Relaxed structures: I-42d AgAlS2(101) on Fm-3m CaTe(100)

5 cells of AgAlS2(101) on 8 of CaTe(100), with [1-3-1] along [01-3]; the film is strained by +0.7% and −4.2% in the plane and +2.3% along its normal. The learned potential PET-MAD placed the film on the substrate, for up to three pairs of terminations. DFT then relaxed up to 6 Å on each side of the interface, with the rest of the substrate held and the rest of the film rigid, and the same atoms of each slab alone.

The interface (40 Ag, 40 Al, 48 Ca, 80 S and 48 Te atoms), relaxed in r2SCAN+rVV10:
256
Lattice="4.497 8.994 0 -13.491 8.994 0 0 0 51.2" pbc="T T F"
Te -4.494 4.496 6.888
Te 0.003 4.496 6.888
Te -13.488 8.993 6.888
Te -8.991 8.993 6.888
Te -4.494 8.993 6.888
Te 0.003 8.993 6.888
Te -8.991 13.49 6.888
Te -4.494 13.49 6.888
Ca -2.244 2.248 7.053
Ca -6.741 6.745 7.053
Ca -2.244 6.745 7.053
Ca 2.253 6.745 7.053
Ca -11.238 11.242 7.053
Ca -6.741 11.242 7.053
Ca -2.244 11.242 7.053
Ca -6.741 15.739 7.053
Te -2.246 2.25 10.145
Ca -4.49 4.5 10.093
Ca 0.007 4.5 10.093
Te -6.743 6.747 10.145
Te -2.246 6.747 10.145
Te 2.251 6.747 10.145
Ca -13.484 8.997 10.093
Ca -8.987 8.997 10.093
Ca -4.49 8.997 10.093
Ca 0.007 8.997 10.093
Te -11.24 11.244 10.145
Te -6.743 11.244 10.145
Te -2.246 11.244 10.145
Ca -8.987 13.494 10.093
Ca -4.49 13.494 10.093
Te -6.743 15.741 10.145
Te 0 0 13.299
Ca -2.248 2.248 13.299
Te -4.497 4.497 13.299
Te 0 4.497 13.299
Ca -6.745 6.745 13.299
Ca -2.248 6.745 13.299
Ca 2.249 6.745 13.299
Te -8.994 8.994 13.299
Te -4.497 8.994 13.299
Te 0 8.994 13.299
Ca -11.242 11.242 13.299
Ca -6.745 11.242 13.299
Ca -2.248 11.242 13.299
Te -8.994 13.491 13.299
Te -4.497 13.491 13.299
Ca -6.745 15.739 13.299
Ca 0 0 16.479
Te -2.248 2.248 16.479
Ca -4.497 4.497 16.479
Ca 0 4.497 16.479
Te -6.745 6.745 16.479
Te -2.248 6.745 16.479
Te 2.249 6.745 16.479
Ca -8.994 8.994 16.479
Ca -4.497 8.994 16.479
Ca 0 8.994 16.479
Te -11.242 11.242 16.479
Te -6.745 11.242 16.479
Te -2.248 11.242 16.479
Ca -8.994 13.491 16.479
Ca -4.497 13.491 16.479
Te -6.745 15.739 16.479
Ca -6.736 11.23 19.542
Te 0.037 0.082 19.646
Ca -2.25 2.266 19.641
Ca -6.781 6.664 19.639
Ca -2.312 6.728 19.65
Te -4.564 8.921 19.613
Te -8.981 9.02 19.605
Te -4.528 13.455 19.618
Ca -6.731 15.8 19.565
Te -4.541 4.431 19.715
Te 0.016 4.571 19.717
Ca 2.328 6.784 19.682
Ca -2.287 11.16 19.652
Ca -11.2 11.346 19.69
Te -8.933 13.552 19.658
Te 0.02 8.95 19.764
Te -6.781 11.139 22.622
Te -6.634 15.892 22.648
Ca -8.971 9.026 22.7
Te -2.172 2.306 22.781
Te -6.949 6.486 22.818
Te -2.425 6.7 22.806
Ca -4.729 8.813 22.815
Ca -13.249 9.295 22.844
Te -2.5 11.003 22.787
Ca -4.637 13.386 22.761
Ca -0.016 4.664 22.914
Te -11.051 11.543 22.874
Ca -8.731 13.604 22.898
Ca -4.661 4.282 23.048
Te 2.584 6.951 23.01
Ca -0.061 8.93 22.99
Ag 2.357 4.993 25.033
Ag -11.197 7.996 25.17
Ag -5.824 11.321 25.207
Ag -3.345 7.364 25.326
Ag -2.581 1.848 25.438
S 0.036 6.131 25.42
S -7.141 13.547 25.372
S -5.708 8.29 25.482
S -12.903 9.698 25.539
S -0.453 11.81 25.485
Ag -2.303 10.082 25.579
Ag -7.379 6.378 25.74
Ag -9.76 16.451 25.658
Ag -1.353 4.375 26.381
Ag -8.426 11.777 26.495
S -9.691 7.111 26.931
S 1.845 8.864 27.003
S -10.809 12.488 27.002
S -3.53 5.457 27.07
S -4.258 10.862 27.093
Al 0.287 7.268 27.306
Al -6.824 14.549 27.326
Al -5.006 3.808 27.43
Al -12.306 10.788 27.356
Al -5.717 9.191 27.476
S -1.682 8.329 27.753
S -7.005 4.8 27.851
S -8.861 15.431 27.892
S -7.8 9.963 28.004
S -0.752 2.734 28.07
Al -9.468 8.586 28.633
Al -3.166 6.91 28.705
Al 2.075 10.342 28.677
Al -4.04 12.383 28.712
Al -10.452 14.01 28.659
S 1.12 6.12 29.074
S -11.385 9.667 29.075
S 0.205 11.501 29.128
S -6.041 13.351 29.07
S -5.105 7.902 29.178
Ag -0.528 4.412 29.94
Ag -6.837 6.19 29.936
Ag -1.468 9.714 29.874
Ag -7.703 11.627 29.926
Ag -8.633 16.97 29.892
S -2.56 5.809 30.565
S -8.855 7.608 30.565
S 2.837 9.407 30.565
S -3.459 11.205 30.565
S -9.755 13.004 30.565
Ag -4.141 3.926 31.189
Ag 1.255 7.524 31.189
Ag -5.041 9.323 31.189
Ag -11.337 11.122 31.189
Ag -5.94 14.719 31.189
S 0.048 3.216 32.08
S -6.248 5.015 32.08
S -0.852 8.613 32.08
S -7.147 10.411 32.08
S -8.047 15.808 32.08
Al -1.443 1.593 32.471
Al -2.343 6.99 32.471
Al -8.638 8.788 32.471
Al -3.242 12.386 32.471
Al -9.538 14.185 32.471
S -3.412 2.468 33.122
S 1.984 6.065 33.122
S -4.312 7.864 33.122
S -10.607 9.663 33.122
S -5.211 13.26 33.122
Al 0.372 4.646 33.779
Al -5.924 6.445 33.779
Al -12.22 8.244 33.779
Al -0.528 10.043 33.779
Al -6.823 11.842 33.779
S -1.55 5.739 34.16
S -7.846 7.538 34.16
S 3.847 9.337 34.16
S -2.449 11.136 34.16
S -8.745 12.934 34.16
Ag -3.225 4.077 35.075
Ag 2.171 7.675 35.075
Ag -4.125 9.474 35.075
Ag -10.421 11.273 35.075
Ag -5.024 14.87 35.075
S 0.98 3.586 35.672
S -5.315 5.385 35.672
S 0.081 8.983 35.672
S -6.215 10.781 35.672
S -7.114 16.178 35.672
Ag -0.602 1.704 36.295
Ag -1.501 7.1 36.295
Ag -7.797 8.899 36.295
Ag -2.4 12.496 36.295
Ag -8.696 14.295 36.295
S -2.708 2.792 37.187
S 2.688 6.39 37.187
S -3.607 8.189 37.187
S -9.903 9.987 37.187
S -4.507 13.585 37.187
Al 1.198 4.767 37.578
Al -5.098 6.566 37.578
Al -11.394 8.364 37.578
Al 0.298 10.163 37.578
Al -5.998 11.962 37.578
S -0.772 5.641 38.229
S -7.067 7.44 38.229
S -13.363 9.239 38.229
S -1.671 11.038 38.229
S -7.967 12.836 38.229
Al -2.384 4.223 38.886
Al -8.68 6.021 38.886
Al 3.012 7.82 38.886
Al -3.283 9.619 38.886
Al -9.579 11.418 38.886
S -4.306 5.315 39.267
S -10.601 7.114 39.267
S 1.091 8.913 39.267
S -5.205 10.712 39.267
S -11.501 12.511 39.267
Ag 0.263 1.906 40.187
Ag -0.637 7.302 40.187
Ag -6.933 9.101 40.187
Ag -1.536 12.699 40.187
Ag -7.832 14.498 40.187
S -1.833 3.169 40.796
S -2.732 8.565 40.796
S -9.028 10.364 40.796
S -3.632 13.962 40.796
S -9.927 15.76 40.796
Ag 2.187 4.697 41.479
Ag -4.109 6.495 41.479
Ag -10.405 8.294 41.479
Ag 1.287 10.093 41.479
Ag -5.008 11.892 41.479
S 0.035 5.881 42.156
S -6.26 7.68 42.156
S -12.556 9.478 42.156
S -0.864 11.277 42.156
S -7.16 13.076 42.156
Al -1.55 4.329 42.743
Al -7.845 6.128 42.743
Al 3.847 7.927 42.743
Al -2.449 9.726 42.743
Al -8.745 11.524 42.743
Al 1.046 2.362 43.296
Al -5.25 4.161 43.296
Al 0.146 7.759 43.296
Al -6.149 9.557 43.296
Al -7.049 14.954 43.296
S -3.399 5.298 43.565
S -9.695 7.097 43.565
S 1.997 8.896 43.565
S -4.298 10.695 43.565
S -10.594 12.494 43.565
S -0.716 3.041 44.328
S -7.012 4.84 44.328
S -1.615 8.437 44.328
S -7.911 10.236 44.328
S -8.811 15.633 44.328

The strained slab of I-42d AgAlS2(101) alone (40 Ag, 40 Al and 80 S atoms), relaxed in r2SCAN+rVV10:
160
Lattice="4.497 8.994 0 -13.491 8.994 0 0 0 33.6" pbc="T T F"
S 0.026 6.623 7.243
S -6.27 8.422 7.244
S -12.566 10.221 7.244
S -0.874 12.02 7.244
S -7.17 13.818 7.244
Ag 1.758 5.093 7.678
Ag -4.538 6.892 7.678
Ag -10.834 8.691 7.678
Ag 0.858 10.49 7.678
Ag -5.438 12.289 7.678
Ag -0.968 4.683 8.434
Ag -7.264 6.482 8.434
Ag -1.868 10.079 8.434
Ag -8.163 11.878 8.435
Ag -9.063 17.274 8.434
S -3.352 5.374 9.046
S -9.648 7.173 9.046
S 2.044 8.972 9.046
S -4.251 10.771 9.047
S -10.547 12.569 9.047
Al -4.977 3.789 9.287
Al 0.42 7.386 9.287
Al -5.876 9.185 9.288
Al -12.172 10.984 9.288
Al -6.776 14.582 9.288
S -0.602 2.896 10.099
S -6.897 4.695 10.098
S -1.501 8.292 10.098
S -7.796 10.091 10.099
S -8.696 15.488 10.098
Al -3.147 6.884 10.716
Al -9.442 8.683 10.716
Al 2.25 10.482 10.716
Al -4.046 12.28 10.716
Al -10.342 14.079 10.716
S 1.233 6.192 11.053
S -5.063 7.99 11.054
S -11.358 9.789 11.054
S 0.334 11.588 11.054
S -5.962 13.387 11.053
Ag -0.423 4.557 12.037
Ag -6.719 6.355 12.037
Ag -1.323 9.953 12.037
Ag -7.618 11.752 12.038
Ag -8.518 17.148 12.037
S -2.564 5.801 12.602
S -8.86 7.6 12.602
S 2.832 9.398 12.602
S -3.464 11.197 12.602
S -9.76 12.996 12.602
Ag -4.146 3.918 13.226
Ag 1.25 7.516 13.226
Ag -5.046 9.315 13.226
Ag -11.341 11.113 13.226
Ag -5.945 14.711 13.226
S 0.043 3.208 14.117
S -6.253 5.007 14.117
S -0.856 8.604 14.117
S -7.152 10.403 14.117
S -8.052 15.8 14.117
Al -1.448 1.585 14.508
Al -2.347 6.981 14.508
Al -8.643 8.78 14.508
Al -3.247 12.378 14.508
Al -9.542 14.177 14.508
S -3.417 2.459 15.159
S 1.979 6.057 15.159
S -4.316 7.856 15.159
S -10.612 9.655 15.159
S -5.216 13.252 15.159
Al 0.367 4.638 15.817
Al -5.929 6.437 15.817
Al -12.225 8.236 15.817
Al -0.532 10.035 15.817
Al -6.828 11.834 15.817
S -1.555 5.731 16.198
S -7.85 7.53 16.198
S 3.842 9.329 16.198
S -2.454 11.127 16.198
S -8.75 12.926 16.198
Ag -3.23 4.069 17.112
Ag 2.166 7.667 17.112
Ag -4.13 9.466 17.112
Ag -10.425 11.264 17.112
Ag -5.029 14.862 17.112
S 0.976 3.578 17.709
S -5.32 5.377 17.709
S 0.076 8.974 17.709
S -6.22 10.773 17.709
S -7.119 16.17 17.709
Ag -0.606 1.695 18.333
Ag -1.506 7.092 18.333
Ag -7.802 8.891 18.333
Ag -2.405 12.488 18.333
Ag -8.701 14.287 18.333
S -2.713 2.784 19.224
S 2.683 6.382 19.224
S -3.612 8.181 19.224
S -9.908 9.979 19.224
S -4.512 13.577 19.224
Al 1.193 4.759 19.615
Al -5.103 6.558 19.615
Al -11.399 8.356 19.615
Al 0.293 10.155 19.615
Al -6.002 11.954 19.615
S -0.776 5.633 20.266
S -7.072 7.432 20.266
S -13.368 9.231 20.266
S -1.676 11.029 20.266
S -7.972 12.828 20.266
Al -2.389 4.214 20.924
Al -8.685 6.013 20.924
Al 3.008 7.812 20.924
Al -3.288 9.611 20.924
Al -9.584 11.409 20.924
S -4.31 5.307 21.304
S -10.606 7.106 21.304
S 1.086 8.905 21.304
S -5.21 10.704 21.304
S -11.506 12.502 21.304
Ag 0.258 1.898 22.224
Ag -0.642 7.294 22.224
Ag -6.937 9.093 22.224
Ag -1.541 12.691 22.224
Ag -7.837 14.489 22.224
S -1.838 3.161 22.833
S -2.737 8.557 22.833
S -9.033 10.356 22.833
S -3.636 13.953 22.833
S -9.932 15.752 22.833
Ag 2.182 4.689 23.517
Ag -4.114 6.487 23.517
Ag -10.41 8.286 23.517
Ag 1.283 10.085 23.517
Ag -5.013 11.884 23.517
S 0.031 5.873 24.194
S -6.265 7.671 24.194
S -12.561 9.47 24.194
S -0.869 11.269 24.194
S -7.165 13.068 24.194
Al -1.554 4.321 24.78
Al -7.85 6.12 24.78
Al 3.842 7.919 24.78
Al -2.454 9.717 24.78
Al -8.75 11.516 24.78
Al 1.041 2.354 25.334
Al -5.255 4.153 25.334
Al 0.142 7.75 25.334
Al -6.154 9.549 25.334
Al -7.054 14.945 25.334
S -3.404 5.29 25.603
S -9.7 7.089 25.603
S 1.993 8.888 25.603
S -4.303 10.687 25.603
S -10.599 12.485 25.603
S -0.721 3.033 26.365
S -7.017 4.831 26.365
S -1.62 8.429 26.365
S -7.916 10.228 26.365
S -8.816 15.624 26.365

The interface (40 Ag, 40 Al, 48 Ca, 80 S and 48 Te atoms), relaxed in r2SCAN+rVV10:
256
Lattice="4.497 8.994 0 -13.491 8.994 0 0 0 51.2" pbc="T T F"
Te -4.494 4.496 6.73
Te 0.003 4.496 6.73
Te -13.488 8.993 6.73
Te -8.991 8.993 6.73
Te -4.494 8.993 6.73
Te 0.003 8.993 6.73
Te -8.991 13.49 6.73
Te -4.494 13.49 6.73
Ca -2.244 2.248 6.894
Ca -6.741 6.745 6.894
Ca -2.244 6.745 6.894
Ca 2.253 6.745 6.894
Ca -11.238 11.242 6.894
Ca -6.741 11.242 6.894
Ca -2.244 11.242 6.894
Ca -6.741 15.739 6.894
Ca -4.49 4.5 9.935
Ca 0.007 4.5 9.935
Ca -13.484 8.997 9.935
Ca -8.987 8.997 9.935
Ca -4.49 8.997 9.935
Ca 0.007 8.997 9.935
Ca -8.987 13.494 9.935
Ca -4.49 13.494 9.935
Te -2.246 2.25 9.987
Te -6.743 6.747 9.987
Te -2.246 6.747 9.987
Te 2.251 6.747 9.987
Te -11.24 11.244 9.987
Te -6.743 11.244 9.987
Te -2.246 11.244 9.987
Te -6.743 15.741 9.987
Te 0 0 13.14
Ca -2.248 2.248 13.14
Te -4.497 4.497 13.14
Te 0 4.497 13.14
Ca -6.745 6.745 13.14
Ca -2.248 6.745 13.14
Ca 2.249 6.745 13.14
Te -8.994 8.994 13.14
Te -4.497 8.994 13.14
Te 0 8.994 13.14
Ca -11.242 11.242 13.14
Ca -6.745 11.242 13.14
Ca -2.248 11.242 13.14
Te -8.994 13.491 13.14
Te -4.497 13.491 13.14
Ca -6.745 15.739 13.14
Ca 0 0 16.32
Te -2.248 2.248 16.32
Ca -4.497 4.497 16.32
Ca 0 4.497 16.32
Te -6.745 6.745 16.32
Te -2.248 6.745 16.32
Te 2.249 6.745 16.32
Ca -8.994 8.994 16.32
Ca -4.497 8.994 16.32
Ca 0 8.994 16.32
Te -11.242 11.242 16.32
Te -6.745 11.242 16.32
Te -2.248 11.242 16.32
Ca -8.994 13.491 16.32
Ca -4.497 13.491 16.32
Te -6.745 15.739 16.32
Te -0.011 4.512 19.379
Ca 2.278 6.752 19.386
Te -13.473 9.016 19.377
Ca -11.204 11.248 19.396
Ca -2.253 2.244 19.469
Te -4.57 4.499 19.541
Ca -6.793 6.729 19.513
Ca -2.263 6.734 19.507
Te -0.029 8.995 19.478
Ca -6.786 11.246 19.476
Ca -2.241 11.206 19.524
Te -8.934 13.485 19.458
Ca -6.727 15.77 19.5
Te -8.936 8.985 19.636
Te -4.559 9.006 19.626
Te -4.491 13.428 19.721
Ca 0.025 4.503 22.428
Te 2.343 6.756 22.4
Te -11.263 11.35 22.402
Ca 0.007 0.086 22.46
Te -2.193 2.199 22.563
Te -2.219 6.676 22.633
Ca 0.135 8.803 22.642
Ca -9.121 13.566 22.645
Te -6.882 15.807 22.581
Ca -4.357 4.386 22.732
Ca -4.483 8.824 22.807
Te -2.172 10.994 22.984
Ca -4.731 13.477 23.02
Te -6.828 6.544 23.115
Ca -9.332 9.004 23.158
Te -7.019 11.231 23.31
S -4.248 3.526 25.388
S 0.979 6.97 25.438
S -4.975 8.703 25.492
S -5.928 14.018 25.497
S -11.496 10.232 25.552
Al -1.47 11.138 25.619
Al -6.658 7.259 25.683
Al -7.409 12.388 25.728
S -9.528 13.272 25.916
S -8.749 8.1 26.078
S 2.946 9.855 26.191
S -3.455 11.844 26.316
S -2.521 6.386 26.405
Al -0.446 5.799 26.56
Al -13.014 9.193 26.671
Al -11.07 11.945 26.887
Al 1.323 8.519 26.985
Al -5.713 15.615 26.994
Al -4.065 4.924 27.09
Al -4.838 10.266 27.061
S -0.63 9.648 27.17
S 0.384 3.932 27.387
S -6.046 5.945 27.411
S -6.854 11.177 27.515
S -7.813 16.34 27.595
Ag -9.722 14.662 28.049
Ag -1.464 2.354 28.246
Ag -8.604 9.454 28.195
Ag -2.102 7.964 28.353
Ag -3.103 13.178 28.382
S -3.427 3.791 28.94
S 1.993 7.439 28.878
S -10.549 11.003 28.898
S -5.126 14.611 28.928
S -4.236 9.187 28.951
Ag 0.466 5.443 29.416
Ag -12.134 9.071 29.424
Ag -0.492 10.779 29.406
Ag -5.865 7.328 29.498
Ag -6.759 12.749 29.489
S -0.731 1.21 30.404
S -1.605 6.592 30.422
S -7.961 8.426 30.413
S -8.889 13.84 30.374
S -2.501 11.974 30.457
Al -3.14 4.996 30.806
Al -9.435 6.795 30.806
Al 2.257 8.594 30.806
Al -4.039 10.393 30.806
Al -10.335 12.192 30.806
S 1.187 4.072 31.457
S -5.109 5.871 31.457
S -11.405 7.669 31.457
S 0.288 9.468 31.457
S -6.008 11.267 31.457
Al -0.425 2.653 32.115
Al -1.325 8.05 32.115
Al -7.621 9.848 32.115
Al -2.224 13.446 32.115
Al -8.52 15.245 32.115
S -2.347 3.746 32.495
S 3.049 7.344 32.495
S -3.246 9.142 32.495
S -9.542 10.941 32.495
S -4.146 14.539 32.495
Ag 1.374 5.682 33.41
Ag -4.922 7.48 33.41
Ag -11.218 9.279 33.41
Ag 0.474 11.078 33.41
Ag -5.821 12.877 33.41
S 0.183 1.593 34.007
S -0.716 6.989 34.007
S -7.012 8.788 34.007
S -1.616 12.386 34.007
S -7.911 14.185 34.007
Ag -2.298 5.107 34.631
Ag -8.594 6.906 34.631
Ag 3.098 8.704 34.631
Ag -3.198 10.503 34.631
Ag -9.493 12.302 34.631
S 1.891 4.397 35.522
S -4.405 6.195 35.522
S -10.7 7.994 35.522
S 0.992 9.793 35.522
S -5.304 11.592 35.522
Al 0.4 2.774 35.913
Al -5.895 4.572 35.913
Al -0.499 8.17 35.913
Al -6.795 9.969 35.913
Al -7.694 15.365 35.913
S -1.569 3.648 36.564
S -7.865 5.447 36.564
S -2.468 9.044 36.564
S -8.764 10.843 36.564
S -9.663 16.24 36.564
Al -3.181 2.229 37.221
Al 2.215 5.827 37.221
Al -4.081 7.626 37.221
Al -10.376 9.424 37.221
Al -4.98 13.022 37.221
S 0.294 6.92 37.602
S -6.002 8.718 37.602
S -12.298 10.517 37.602
S -0.606 12.316 37.602
S -6.902 14.115 37.602
Ag -1.382 5.258 38.517
Ag -7.678 7.057 38.517
Ag 4.014 8.855 38.517
Ag -2.281 10.654 38.517
Ag -8.577 12.453 38.517
S -3.472 6.565 39.114
S -9.768 8.364 39.114
S 1.924 10.163 39.114
S -4.372 11.962 39.114
S -10.667 13.761 39.114
Ag 1.228 2.871 39.724
Ag -5.067 4.67 39.724
Ag 0.329 8.267 39.724
Ag -5.967 10.066 39.724
Ag -6.866 15.463 39.724
S -0.842 3.995 40.645
S -7.138 5.794 40.645
S -1.742 9.392 40.645
S -8.037 11.19 40.645
S -8.937 16.587 40.645
Al -2.336 2.367 41
Al -3.235 7.764 41
Al -9.531 9.562 41
Al -4.135 13.16 41
Al -10.43 14.959 41
S -4.317 3.224 41.664
S 1.079 6.822 41.664
S -5.217 8.62 41.664
S -11.512 10.419 41.664
S -6.116 14.017 41.664
Al -0.484 5.365 42.435
Al -6.78 7.164 42.435
Al -13.076 8.963 42.435
Al -1.384 10.762 42.435
Al -7.679 12.56 42.435
S -2.54 6.357 42.63
S -8.836 8.156 42.63
S 2.856 9.954 42.63
S -3.44 11.753 42.63
S -9.736 13.552 42.63
Ag -4.635 5.073 43.302
Ag 0.761 8.67 43.302
Ag -5.535 10.469 43.302
Ag -11.83 12.268 43.302
Ag -6.434 15.865 43.302
Ag -1.069 2.793 43.997
Ag -1.968 8.19 43.997
Ag -8.264 9.989 43.997
Ag -2.867 13.586 43.997
Ag -9.163 15.385 43.997
S 0.092 4.77 44.496
S -6.204 6.569 44.496
S -12.5 8.367 44.496
S -0.808 10.166 44.496
S -7.104 11.965 44.496

The strained slab of I-42d AgAlS2(101) alone (40 Ag, 40 Al and 80 S atoms), relaxed in r2SCAN+rVV10:
160
Lattice="4.497 8.994 0 -13.491 8.994 0 0 0 33.6" pbc="T T F"
S -4.322 3.364 7.22
S 1.075 6.962 7.22
S -5.221 8.76 7.22
S -11.517 10.559 7.22
S -6.12 14.157 7.22
S -2.497 6.325 8.017
S -8.792 8.123 8.017
S 2.9 9.922 8.018
S -3.396 11.72 8.017
S -9.692 13.519 8.018
Al -0.392 5.751 8.222
Al -6.687 7.55 8.222
Al -12.983 9.349 8.222
Al -1.291 11.147 8.222
Al -7.586 12.946 8.222
Al -3.973 4.844 8.821
Al 1.423 8.442 8.821
Al -4.873 10.24 8.821
Al -11.168 12.039 8.822
Al -5.772 15.637 8.821
S 0.319 4.023 9.38
S -5.977 5.822 9.38
S -0.581 9.419 9.379
S -6.877 11.218 9.38
S -7.776 16.615 9.379
Ag -1.422 2.288 10.125
Ag -2.322 7.684 10.124
Ag -8.617 9.483 10.124
Ag -3.221 13.081 10.124
Ag -9.517 14.88 10.125
S -3.356 3.832 10.768
S 2.041 7.43 10.768
S -4.255 9.229 10.768
S -10.551 11.027 10.768
S -5.155 14.625 10.768
Ag 0.472 5.54 11.386
Ag -5.823 7.339 11.386
Ag -12.119 9.137 11.386
Ag -0.427 10.936 11.386
Ag -6.723 12.735 11.386
S -0.753 1.205 12.302
S -1.652 6.602 12.301
S -7.948 8.4 12.301
S -2.551 11.998 12.301
S -8.847 13.797 12.302
Al -3.149 4.983 12.688
Al -9.444 6.782 12.688
Al 2.248 8.581 12.688
Al -4.048 10.38 12.688
Al -10.344 12.178 12.688
S 1.178 4.059 13.339
S -5.118 5.857 13.339
S -11.414 7.656 13.339
S 0.279 9.455 13.339
S -6.017 11.254 13.339
Al -0.434 2.64 13.996
Al -1.334 8.036 13.996
Al -7.629 9.835 13.996
Al -2.233 13.433 13.996
Al -8.529 15.232 13.996
S -2.356 3.733 14.377
S 3.041 7.33 14.377
S -3.255 9.129 14.377
S -9.551 10.928 14.377
S -4.155 14.525 14.377
Ag 1.365 5.668 15.292
Ag -4.931 7.467 15.292
Ag -11.227 9.266 15.292
Ag 0.466 11.065 15.292
Ag -5.83 12.864 15.292
S 0.174 1.58 15.889
S -0.725 6.976 15.889
S -7.021 8.775 15.889
S -1.624 12.373 15.889
S -7.92 14.171 15.889
Ag -2.307 5.093 16.513
Ag -8.603 6.892 16.513
Ag 3.089 8.691 16.513
Ag -3.206 10.49 16.513
Ag -9.502 12.289 16.513
S 1.882 4.383 17.404
S -4.414 6.182 17.404
S -10.709 7.981 17.404
S 0.983 9.78 17.404
S -5.313 11.579 17.404
Al 0.391 2.76 17.795
Al -5.904 4.559 17.795
Al -0.508 8.157 17.795
Al -6.804 9.956 17.795
Al -7.703 15.352 17.795
S -1.578 3.635 18.446
S -7.874 5.434 18.446
S -2.477 9.031 18.446
S -8.773 10.83 18.446
S -9.672 16.226 18.446
Al -3.19 2.216 19.103
Al 2.206 5.814 19.103
Al -4.09 7.612 19.103
Al -10.385 9.411 19.103
Al -4.989 13.009 19.103
S 0.285 6.906 19.484
S -6.011 8.705 19.484
S -12.307 10.504 19.484
S -0.615 12.303 19.484
S -6.91 14.101 19.484
Ag -1.391 5.245 20.399
Ag -7.687 7.043 20.399
Ag 4.005 8.842 20.399
Ag -2.29 10.641 20.399
Ag -8.586 12.44 20.399
S -3.481 6.552 20.995
S -9.777 8.351 20.995
S 1.915 10.15 20.995
S -4.38 11.948 20.995
S -10.676 13.747 20.995
Ag 1.219 2.858 21.606
Ag -5.076 4.657 21.606
Ag 0.32 8.254 21.606
Ag -5.976 10.053 21.606
Ag -6.875 15.449 21.606
S -0.851 3.982 22.527
S -7.147 5.781 22.527
S -1.75 9.378 22.527
S -8.046 11.177 22.527
S -8.946 16.573 22.527
Al -2.345 2.354 22.882
Al -3.244 7.75 22.882
Al -9.54 9.549 22.882
Al -4.144 13.147 22.882
Al -10.439 14.945 22.882
S -4.326 3.211 23.546
S 1.07 6.808 23.546
S -5.225 8.607 23.546
S -11.521 10.406 23.546
S -6.125 14.003 23.546
Al -0.493 5.352 24.317
Al -6.789 7.151 24.317
Al -13.085 8.95 24.317
Al -1.392 10.748 24.317
Al -7.688 12.547 24.317
S -2.549 6.344 24.512
S -8.845 8.142 24.512
S 2.847 9.941 24.512
S -3.449 11.74 24.512
S -9.745 13.539 24.512
Ag -4.644 5.059 25.184
Ag 0.752 8.657 25.184
Ag -5.544 10.456 25.184
Ag -11.839 12.255 25.184
Ag -6.443 15.852 25.184
Ag -1.078 2.78 25.879
Ag -1.977 8.176 25.879
Ag -8.273 9.975 25.879
Ag -2.876 13.573 25.879
Ag -9.172 15.372 25.879
S 0.083 4.757 26.378
S -6.213 6.555 26.378
S -12.509 8.354 26.378
S -0.817 10.153 26.378
S -7.112 11.952 26.378
